Relaxed structures: Fd-3m YRh2(110) on P2/c InTaO4(110)

1 cell of YRh2(110) on 1 of InTaO4(110), with [1-10] along [001]; the film is strained by +0.9% and −2.6% in the plane and +0.8% along its normal. The learned potential PET-MAD placed the film on the substrate, for up to three pairs of terminations. DFT then relaxed up to 6 Å on each side of the interface, with the rest of the substrate held and the rest of the film rigid, and the same atoms of each slab alone.

The interface (10 In, 40 O, 20 Rh, 10 Ta and 10 Y atoms), relaxed in r2SCAN+rVV10:
90
Lattice="5.1621 0 0 -0.1122 7.5374 0 0 0 46.08" pbc="T T F"
O 1.35 1.103 7.009
O 1.809 4.595 7.067
In 1.598 6.629 7.647
Ta 1.328 2.865 7.731
O 4.77 3.23 8.151
O 3.45 7.229 8.279
O 2.208 2.599 9.356
O 0.575 6.267 9.455
Ta 4.053 7.185 10.014
In 4.051 3.436 10.078
O 4.887 1.384 10.261
O 3.115 5.309 10.286
O 2.501 0.034 11.06
O 0.684 3.963 11.127
In 1.487 1.865 11.339
Ta 1.463 5.675 11.321
O 4.991 6.632 11.858
O 3.254 2.865 12.023
O 2.209 5.548 13.051
O 0.518 1.784 13.209
Ta 4.04 2.767 13.742
In 3.984 6.556 13.725
O 4.79 4.492 13.934
O 3.099 0.878 13.966
O 2.4 3.117 14.803
O 0.596 7.04 14.836
Ta 1.459 1.229 15.028
In 1.403 4.977 15.045
O 4.981 2.212 15.561
O 3.177 5.985 15.719
O 2.209 1.113 16.761
O 0.406 4.886 16.919
In 3.984 2.121 17.434
Ta 3.928 5.87 17.451
O 4.79 0.058 17.643
O 2.987 3.981 17.676
O 0.596 2.606 18.545
O 2.287 6.22 18.513
Ta 1.347 4.332 18.738
In 1.403 0.543 18.754
O 4.868 5.315 19.27
O 3.177 1.551 19.428
O 2.004 4.186 20.482
O 0.459 0.458 20.693
In 3.779 5.231 21.019
Ta 3.988 1.409 21.141
O 4.635 3.203 21.275
O 2.857 7.122 21.39
O 0.261 5.834 22.326
O 2.434 1.768 22.38
In 1.229 3.523 22.47
Ta 1.359 7.464 22.722
O 0.019 1.24 23.005
O 2.917 4.72 22.968
O 2.803 7.152 24.035
Ta 4.214 5.485 24.142
O 0.107 3.886 24.283
O 0.396 6.85 24.58
In 4.559 1.695 25.028
O 3.456 5.316 25.85
Y 1.958 6.959 26.185
Rh 3.267 1.609 27.283
Rh 0.682 1.585 27.401
Y 4.421 4.332 27.527
Rh 4.489 7.221 28.61
Rh 1.978 3.252 28.765
Y 2.009 0.306 29.813
Rh 0.658 5.208 29.942
Rh 3.222 5.214 29.976
Y 4.569 2.336 30.08
Rh 1.966 3.309 31.313
Rh 4.5 7.105 31.269
Rh 0.708 1.443 32.631
Rh 3.287 1.443 32.633
Y 4.53 4.256 32.631
Y 1.933 6.168 32.631
Rh 1.968 3.33 33.964
Rh 4.495 7.095 33.965
Y 2.003 0.478 35.344
Y 4.571 2.409 35.343
Rh 0.649 5.211 35.33
Rh 3.231 5.213 35.319
Rh 1.976 3.36 36.605
Rh 4.49 7.062 36.606
Rh 0.707 1.443 37.907
Rh 3.284 1.442 37.892
Y 4.537 4.139 38.187
Y 1.929 6.281 38.183
Rh 1.969 3.517 39.127
Rh 4.496 6.918 39.129

The slab of P2/c InTaO4(110) alone (10 In, 40 O and 10 Ta atoms), relaxed in r2SCAN+rVV10:
60
Lattice="5.1621 0 0 -0.1122 7.5374 0 0 0 32" pbc="T T F"
O 1.35 1.103 6.769
O 1.809 4.595 6.826
In 1.598 6.629 7.407
Ta 1.328 2.865 7.491
O 4.77 3.23 7.91
O 3.45 7.229 8.039
O 2.208 2.599 9.116
O 0.575 6.267 9.215
In 4.051 3.436 9.838
Ta 4.053 7.185 9.774
O 4.887 1.384 10.02
O 3.115 5.309 10.046
O 2.501 0.034 10.819
O 0.684 3.963 10.887
In 1.487 1.865 11.099
Ta 1.463 5.675 11.081
O 4.991 6.632 11.618
O 3.254 2.865 11.783
O 2.209 5.548 12.811
O 0.518 1.784 12.969
Ta 4.04 2.767 13.502
In 3.984 6.556 13.485
O 3.099 0.878 13.726
O 4.79 4.492 13.694
O 2.4 3.117 14.563
O 0.596 7.04 14.596
Ta 1.459 1.229 14.788
In 1.403 4.977 14.805
O 4.981 2.212 15.32
O 3.177 5.985 15.478
O 2.209 1.113 16.52
O 0.406 4.886 16.678
In 3.984 2.121 17.194
Ta 3.928 5.87 17.211
O 4.79 0.058 17.403
O 2.987 3.981 17.435
O 0.596 2.606 18.305
O 2.287 6.22 18.273
In 1.403 0.543 18.514
Ta 1.347 4.332 18.497
O 4.868 5.315 19.03
O 3.177 1.551 19.188
O 2.127 4.228 20.217
O 0.39 0.459 20.387
Ta 3.919 1.422 20.921
In 3.897 5.228 20.902
O 4.701 3.134 21.105
O 2.878 7.064 21.179
O 2.27 1.788 21.96
O 0.498 5.712 21.987
In 1.327 3.663 22.17
Ta 1.222 7.448 22.233
O 4.81 0.834 22.784
O 3.174 4.506 22.892
O 1.825 7.41 23.97
O 0.599 3.878 24.101
Ta 4.04 4.24 24.52
In 3.79 0.473 24.61
O 3.563 2.503 25.172
O 4.019 6.001 25.247

The strained slab of Fd-3m YRh2(110) alone (20 Rh and 10 Y atoms), relaxed in r2SCAN+rVV10:
30
Lattice="5.1621 0 0 -0.1122 7.5374 0 0 0 25.6" pbc="T T F"
Y 4.532 4.086 6.923
Y 1.939 6.339 6.922
Rh 0.711 1.443 7.023
Rh 3.292 1.445 7.088
Rh 1.956 3.386 8.114
Rh 4.513 7.039 8.114
Rh 0.653 5.212 9.481
Rh 3.234 5.213 9.46
Y 2.005 0.507 9.562
Y 4.575 2.381 9.563
Rh 1.976 3.314 10.784
Rh 4.493 7.111 10.784
Rh 0.71 1.443 12.153
Rh 3.29 1.444 12.154
Y 4.533 4.257 12.153
Y 1.935 6.169 12.153
Rh 1.971 3.331 13.485
Rh 4.497 7.095 13.486
Rh 3.233 5.214 14.84
Y 2.006 0.478 14.866
Y 4.574 2.409 14.865
Rh 0.652 5.212 14.851
Rh 1.978 3.36 16.126
Rh 4.492 7.063 16.128
Rh 0.71 1.444 17.428
Rh 3.287 1.443 17.414
Y 4.539 4.14 17.708
Y 1.931 6.281 17.704
Rh 1.971 3.517 18.649
Rh 4.498 6.919 18.651

The interface (10 In, 40 O, 20 Rh, 10 Ta and 10 Y atoms), relaxed in r2SCAN+rVV10:
90
Lattice="5.1621 0 0 -0.1122 7.5374 0 0 0 46.08" pbc="T T F"
O 1.35 1.103 7.111
O 1.809 4.595 7.169
In 1.598 6.629 7.749
Ta 1.328 2.865 7.833
O 4.77 3.23 8.253
O 3.45 7.229 8.381
O 2.208 2.599 9.458
O 0.575 6.267 9.557
Ta 4.053 7.185 10.116
In 4.051 3.436 10.18
O 4.887 1.384 10.363
O 3.115 5.309 10.388
O 2.501 0.034 11.162
O 0.684 3.963 11.229
In 1.487 1.865 11.441
Ta 1.463 5.675 11.423
O 4.991 6.632 11.96
O 3.254 2.865 12.126
O 2.209 5.548 13.153
O 0.518 1.784 13.311
Ta 4.04 2.767 13.844
In 3.984 6.556 13.827
O 4.79 4.492 14.036
O 3.099 0.878 14.068
O 2.4 3.117 14.905
O 0.596 7.04 14.938
Ta 1.459 1.229 15.13
In 1.403 4.977 15.147
O 4.981 2.212 15.663
O 3.177 5.985 15.821
O 2.209 1.113 16.863
O 0.406 4.886 17.021
In 3.984 2.121 17.536
Ta 3.928 5.87 17.553
O 4.79 0.058 17.745
O 2.987 3.981 17.778
O 0.596 2.606 18.647
O 2.287 6.22 18.615
Ta 1.347 4.332 18.84
In 1.403 0.543 18.856
O 4.868 5.315 19.372
O 3.177 1.551 19.53
O 2.001 4.255 20.594
O 0.463 0.428 20.784
Ta 3.997 1.385 21.238
In 3.816 5.226 21.172
O 4.671 3.189 21.368
O 2.886 7.111 21.458
O 2.355 1.794 22.361
In 1.2 3.573 22.573
O 0.246 5.894 22.683
Ta 1.482 0.035 22.777
O 4.976 1.106 23.104
O 2.995 4.467 23.093
O 2.737 6.901 24.017
Ta 4.07 5.447 24.338
O 0.144 3.8 24.435
In 4.171 1.791 25.014
Rh 1.739 0.464 25.509
O 0.213 6.281 25.549
O 3.179 5.006 25.936
Y 1.204 4.27 26.428
Rh 0.331 1.823 27.329
Y 4.011 6.665 27.344
Rh 2.938 2.027 27.364
Rh 1.706 0.129 28.619
Rh 4.267 3.809 28.664
Y 1.665 3.103 29.797
Rh 0.332 5.807 29.864
Rh 2.911 5.782 29.949
Y 4.259 1.08 29.982
Rh 1.705 0.18 31.192
Rh 4.254 3.921 31.28
Rh 0.398 2.012 32.566
Rh 2.981 2.012 32.564
Y 1.641 4.825 32.564
Y 4.206 6.737 32.564
Rh 1.718 0.104 33.856
Rh 4.243 3.895 33.947
Y 4.278 1.053 35.199
Y 1.681 2.98 35.199
Rh 0.334 5.796 35.262
Rh 2.927 5.789 35.26
Rh 1.725 0.155 36.461
Rh 4.236 3.97 36.664
Rh 0.395 2.013 37.712
Rh 2.98 2.022 37.742
Y 1.628 4.763 37.894
Y 4.194 6.927 37.999
Rh 1.609 7.41 38.986

The strained slab of Fd-3m YRh2(110) alone (20 Rh and 10 Y atoms), relaxed in r2SCAN+rVV10:
30
Lattice="5.1621 0 0 -0.1122 7.5374 0 0 0 25.92" pbc="T T F"
Rh 1.574 7.467 6.516
Y 4.163 6.991 7.511
Y 1.598 4.817 7.639
Rh 2.938 2.049 7.798
Rh 0.367 2.056 7.827
Rh 4.199 4.003 8.914
Rh 1.684 0.169 9.065
Y 4.244 1.102 10.32
Y 1.648 3.023 10.302
Rh 0.306 5.833 10.302
Rh 2.885 5.837 10.31
Rh 1.679 0.198 11.644
Rh 4.205 3.941 11.618
Rh 0.361 2.06 12.969
Rh 2.943 2.059 12.968
Y 1.604 4.873 12.968
Y 4.168 6.785 12.968
Rh 1.681 0.152 14.26
Rh 4.206 3.943 14.351
Y 4.241 1.101 15.603
Y 1.644 3.028 15.603
Rh 0.296 5.844 15.666
Rh 2.889 5.837 15.664
Rh 1.688 0.203 16.865
Rh 4.199 4.018 17.068
Rh 0.357 2.06 18.116
Rh 2.943 2.069 18.146
Y 1.591 4.81 18.298
Y 4.157 6.975 18.403
Rh 1.572 7.458 19.39

The interface (10 In, 40 O, 20 Rh, 10 Ta and 10 Y atoms), relaxed in r2SCAN+rVV10:
90
Lattice="5.1621 0 0 -0.1122 7.5374 0 0 0 44.8" pbc="T T F"
O 1.35 1.103 6.828
O 1.809 4.595 6.886
Ta 1.328 2.865 7.55
In 1.598 6.629 7.466
O 4.77 3.23 7.97
O 3.45 7.229 8.098
O 2.208 2.599 9.175
O 0.575 6.267 9.274
Ta 4.053 7.185 9.833
In 4.051 3.436 9.897
O 4.887 1.384 10.08
O 3.115 5.309 10.105
O 2.501 0.034 10.879
O 0.684 3.963 10.946
Ta 1.463 5.675 11.14
In 1.487 1.865 11.158
O 4.991 6.632 11.677
O 3.254 2.865 11.842
O 2.209 5.548 12.87
O 0.518 1.784 13.028
In 3.984 6.556 13.544
Ta 4.04 2.767 13.561
O 3.099 0.878 13.785
O 4.79 4.492 13.753
O 2.4 3.117 14.622
O 0.596 7.04 14.655
Ta 1.459 1.229 14.847
In 1.403 4.977 14.864
O 4.981 2.212 15.38
O 3.177 5.985 15.538
O 2.209 1.113 16.58
O 0.406 4.886 16.738
In 3.984 2.121 17.253
Ta 3.928 5.87 17.27
O 4.79 0.058 17.462
O 2.987 3.981 17.495
O 2.287 6.22 18.332
O 0.596 2.606 18.364
In 1.403 0.543 18.573
Ta 1.347 4.332 18.556
O 4.868 5.315 19.089
O 3.177 1.551 19.247
O 2.095 4.236 20.273
O 0.395 0.434 20.474
In 3.879 5.28 20.926
Ta 3.924 1.391 20.982
O 4.629 3.154 21.169
O 2.835 7.094 21.197
O 2.287 1.786 22.057
In 1.276 3.613 22.189
O 0.417 5.69 22.2
Ta 1.252 7.434 22.403
O 2.961 4.745 22.832
O 4.866 0.856 22.879
O 2.144 7.428 24.005
O 0.313 3.35 24.078
Ta 3.976 4.431 24.354
In 3.945 1.003 24.838
O 4.855 5.979 25.017
O 2.919 3.03 25.134
Rh 0.796 2.6 26.114
Rh 3.193 6.314 26.279
Y 0.609 5.604 27.044
Y 3.25 3.406 27.349
Rh 1.937 0.684 27.527
Rh 4.522 0.829 27.518
Rh 0.679 2.656 28.787
Rh 3.28 6.358 28.827
Y 0.657 7.243 30.028
Y 3.29 1.671 30.101
Rh 1.996 4.462 30.109
Rh 4.572 4.499 30.105
Rh 0.704 2.604 31.431
Rh 3.227 6.376 31.43
Rh 2.021 0.721 32.766
Rh 4.604 0.72 32.764
Y 3.264 3.534 32.764
Y 0.667 5.446 32.764
Rh 0.702 2.611 34.136
Rh 3.229 6.366 34.137
Y 3.308 1.663 35.343
Y 0.631 7.316 35.345
Rh 1.974 4.482 35.457
Rh 4.554 4.493 35.451
Rh 0.692 2.644 36.82
Rh 3.242 6.331 36.819
Rh 2.03 0.724 37.875
Rh 4.612 0.712 37.907
Y 3.269 3.396 37.967
Y 0.679 5.581 37.969

The strained slab of Fd-3m YRh2(110) alone (20 Rh and 10 Y atoms), relaxed in r2SCAN+rVV10:
30
Lattice="5.1621 0 0 -0.1122 7.5374 0 0 0 25.6" pbc="T T F"
Rh 0.701 2.768 6.928
Rh 3.236 6.272 6.929
Y 3.27 3.473 7.924
Y 0.667 5.566 7.925
Rh 2.025 0.752 8.207
Rh 4.606 0.751 8.175
Rh 0.705 2.67 9.485
Rh 3.231 6.371 9.485
Y 3.308 1.714 10.721
Y 0.629 7.327 10.72
Rh 1.969 4.52 10.786
Rh 4.55 4.521 10.785
Rh 0.706 2.635 12.112
Rh 3.23 6.407 12.111
Rh 2.024 0.751 13.446
Rh 4.607 0.751 13.445
Y 3.267 3.565 13.444
Y 0.67 5.476 13.445
Rh 0.705 2.642 14.817
Rh 3.232 6.397 14.818
Y 3.311 1.693 16.024
Y 0.634 7.347 16.026
Rh 1.977 4.513 16.138
Rh 4.557 4.524 16.131
Rh 0.695 2.675 17.501
Rh 3.245 6.362 17.499
Rh 4.615 0.743 18.588
Rh 2.033 0.755 18.555
Y 3.272 3.426 18.648
Y 0.682 5.612 18.649
